Relaxed crystal structures

YFeInGaN4 (R3m), relaxed in r2SCAN:
{"group": "R3m", "cell": {"a": 3.373, "c": 32.733}, "sites": [["Y", "3a", 0, 0, 0], ["Fe", "3a", 0, 0, 0.2462], ["In", "3a", 0, 0, 0.4182], ["Ga", "3a", 0, 0, 0.8363], ["N", "3a", 0, 0, 0.3035], ["N", "3a", 0, 0, 0.4834], ["N", "3a", 0, 0, 0.7208], ["N", "3a", 0, 0, 0.8947]]}

YFeInGaN4 (P21), relaxed in r2SCAN:
{"group": "P2_1", "cell": {"a": 6.816, "b": 5.414, "c": 5.98, "beta": 90.41}, "sites": [["Fe", "2a", 0.1308, 0, 0.0784], ["Ga", "2a", 0.3765, 0.0008, 0.5762], ["Y", "2a", 0.6408, 0.9959, 0.0978], ["In", "2a", 0.885, 0.991, 0.5949], ["N", "2a", 0.0871, 0.3476, 0.0706], ["N", "2a", 0.3865, 0.3588, 0.5491], ["N", "2a", 0.6353, 0.4274, 0.1004], ["N", "2a", 0.8563, 0.3915, 0.598]]}

YFeInGaN4 (Pmn21), relaxed in r2SCAN:
{"group": "Pmn2_1", "cell": {"a": 3.33, "b": 66.241, "c": 4.772}, "sites": [["Y", "2a", 0, 0.0132, 0.4886], ["Y", "2a", 0, 0.9601, 0.4888], ["Y", "2a", 0, 0.0663, 0.4897], ["Y", "2a", 0, 0.9068, 0.4916], ["Y", "2a", 0, 0.1193, 0.5], ["N", "2a", 0, 0.0131, -0.012], ["N", "2a", 0, 0.9598, -0.0121], ["N", "2a", 0, 0.066, -0.0128], ["N", "2a", 0, 0.9062, -0.0133], ["N", "2a", 0, 0.1171, -0.0289], ["In", "2a", 0, 0.1487, 0.059], ["N", "2a", 0, 0.8523, 0.865], ["Ga", "2a", 0, 0.8268, 0.0627], ["N", "2a", 0, 0.1736, 0.7867], ["In", "2a", 0, 0.1988, 0.069], ["N", "2a", 0, 0.8011, 0.85], ["Ga", "2a", 0, 0.7759, 0.0689], ["N", "2a", 0, 0.2241, 0.7896], ["In", "2a", 0, 0.2494, 0.0687], ["N", "2a", 0, 0.7507, 0.85], ["Ga", "2a", 0, 0.7254, 0.0688], ["N", "2a", 0, 0.2747, 0.7895], ["In", "2a", 0, 0.3, 0.0679], ["N", "2a", 0, 0.7002, 0.8491], ["Ga", "2a", 0, 0.675, 0.0671], ["N", "2a", 0, 0.3254, 0.7884], ["In", "2a", 0, 0.351, 0.0636], ["N", "2a", 0, 0.6501, 0.8453], ["Ga", "2a", 0, 0.6248, 0.0571], ["N", "2a", 0, 0.3766, 0.7843], ["Fe", "2a", 0, 0.3996, 0.0502], ["N", "2a", 0, 0.602, 0.784], ["Fe", "2a", 0, 0.5784, 0.0392], ["N", "2a", 0, 0.4215, 0.7786], ["Fe", "2a", 0, 0.4439, 0.0365], ["N", "2a", 0, 0.5562, 0.7782], ["Fe", "2a", 0, 0.5337, 0.036], ["N", "2a", 0, 0.4664, 0.7777], ["Fe", "2a", 0, 0.4888, 0.0361], ["N", "2a", 0, 0.5112, 0.7777]]}

YFeInGaN4 (P1), relaxed in r2SCAN:
{"group": "P1", "cell": {"a": 3.349, "b": 5.833, "c": 53.877, "alpha": 90.12, "beta": 90.17, "gamma": 90.05}, "sites": [["Y", "1a", 0, 0, 0], ["Y", "1a", 0.0013, 0.6647, 0.9464], ["Y", "1a", 0.4973, 0.4956, 0.8399], ["Y", "1a", 0.4985, 0.1634, 0.7859], ["Y", "1a", 0.4993, 0.8302, 0.8931], ["Y", "1a", 0.5012, 0.1642, 0.9465], ["Y", "1a", 0.5044, 0.4975, 0.9997], ["Y", "1a", 0.996, 0.6628, 0.7871], ["Y", "1a", 0.9976, 0.9967, 0.8398], ["Y", "1a", 0.9993, 0.3301, 0.8931], ["Fe", "1a", 0.0005, 0.656, 0.0543], ["Fe", "1a", 0.0132, 0.3464, 0.7412], ["Fe", "1a", 0.4563, 0.4906, 0.1447], ["Fe", "1a", 0.4737, 0.8161, 0.0988], ["Fe", "1a", 0.4947, 0.8241, 0.7425], ["Fe", "1a", 0.4968, 0.1504, 0.6971], ["Fe", "1a", 0.4967, 0.1618, 0.054], ["Fe", "1a", 0.9545, 0.3204, 0.0993], ["Fe", "1a", 0.9623, 0.9844, 0.1436], ["Fe", "1a", 0.9816, 0.6571, 0.6985], ["In", "1a", 0.464, 0.1415, 0.1931], ["In", "1a", 0.469, 0.4891, 0.2436], ["In", "1a", 0.4709, 0.1407, 0.2941], ["In", "1a", 0.473, 0.4899, 0.3448], ["In", "1a", 0.4759, 0.1427, 0.3955], ["In", "1a", 0.4778, 0.4919, 0.4462], ["In", "1a", 0.4807, 0.1449, 0.4969], ["In", "1a", 0.4824, 0.4944, 0.5476], ["In", "1a", 0.4861, 0.1453, 0.5981], ["In", "1a", 0.4856, 0.4884, 0.6487], ["Ga", "1a", 0.9676, 0.9741, 0.2433], ["Ga", "1a", 0.969, 0.6498, 0.1923], ["Ga", "1a", 0.971, 0.6542, 0.2942], ["Ga", "1a", 0.9733, 0.9769, 0.3448], ["Ga", "1a", 0.9756, 0.656, 0.3955], ["Ga", "1a", 0.9781, 0.9786, 0.4462], ["Ga", "1a", 0.9803, 0.6579, 0.4969], ["Ga", "1a", 0.983, 0.9806, 0.5475], ["Ga", "1a", 0.9849, 0.6599, 0.5984], ["Ga", "1a", 0.9884, 0.9814, 0.6492], ["N", "1a", 0.0007, 0.9981, 0.9175], ["N", "1a", 0.0038, 0.3336, 0.9708], ["N", "1a", 0.0054, 0.9848, 0.7575], ["N", "1a", 0.0105, 0.6652, 0.022], ["N", "1a", 0.4469, 0.1478, 0.153], ["N", "1a", 0.4647, 0.4893, 0.1092], ["N", "1a", 0.4684, 0.13, 0.2538], ["N", "1a", 0.4692, 0.499, 0.2035], ["N", "1a", 0.4713, 0.499, 0.3046], ["N", "1a", 0.4715, 0.4967, 0.758], ["N", "1a", 0.474, 0.1319, 0.3553], ["N", "1a", 0.4759, 0.5012, 0.406], ["N", "1a", 0.4788, 0.1339, 0.4567], ["N", "1a", 0.4806, 0.5032, 0.5074], ["N", "1a", 0.4837, 0.1359, 0.558], ["N", "1a", 0.485, 0.5036, 0.6086], ["N", "1a", 0.4854, 0.8179, 0.0636], ["N", "1a", 0.4879, 0.8241, 0.7074], ["N", "1a", 0.4896, 0.1337, 0.6604], ["N", "1a", 0.4929, 0.8293, 0.8111], ["N", "1a", 0.4977, 0.1634, 0.8642], ["N", "1a", 0.4994, 0.1677, 0.0204], ["N", "1a", 0.5004, 0.4976, 0.9174], ["N", "1a", 0.5024, 0.8308, 0.9706], ["N", "1a", 0.957, 0.9819, 0.1079], ["N", "1a", 0.9647, 0.9549, 0.2072], ["N", "1a", 0.9698, 0.6715, 0.2582], ["N", "1a", 0.9707, 0.6528, 0.1559], ["N", "1a", 0.9714, 0.9588, 0.3088], ["N", "1a", 0.974, 0.6729, 0.3595], ["N", "1a", 0.9763, 0.9603, 0.4102], ["N", "1a", 0.9787, 0.6747, 0.4609], ["N", "1a", 0.9811, 0.3303, 0.0643], ["N", "1a", 0.9812, 0.9623, 0.5115], ["N", "1a", 0.9833, 0.6774, 0.5623], ["N", "1a", 0.9865, 0.6738, 0.6626], ["N", "1a", 0.9866, 0.9651, 0.6131], ["N", "1a", 0.9916, 0.32, 0.706], ["N", "1a", 0.9961, 0.3272, 0.8107], ["N", "1a", 0.998, 0.6632, 0.8642]]}

YFeInGaN4 (Pca21), relaxed in r2SCAN:
{"group": "Pca2_1", "cell": {"a": 5.836, "b": 27.675, "c": 5.455}, "sites": [["Y", "4a", 0.0531, 0.0406, 0], ["Y", "4a", 0.0553, 0.7832, 0.2119], ["Fe", "4a", 0.0764, 0.9026, 0.0073], ["Fe", "4a", 0.0777, 0.1584, 0.2093], ["In", "4a", 0.0728, 0.2902, 0.2259], ["In", "4a", 0.0759, 0.4125, 0.2223], ["Ga", "4a", 0.086, 0.5285, 0.2209], ["Ga", "4a", 0.0864, 0.6489, 0.2248], ["N", "4a", 0.0641, 0.4111, 0.6223], ["N", "4a", 0.0674, 0.0357, 0.5742], ["N", "4a", 0.068, 0.7804, 0.6346], ["N", "4a", 0.0696, 0.2923, 0.624], ["N", "4a", 0.1013, 0.5242, 0.5844], ["N", "4a", 0.1077, 0.6491, 0.5826], ["N", "4a", 0.1361, 0.1517, 0.5435], ["N", "4a", 0.1379, 0.8952, 0.6739]]}
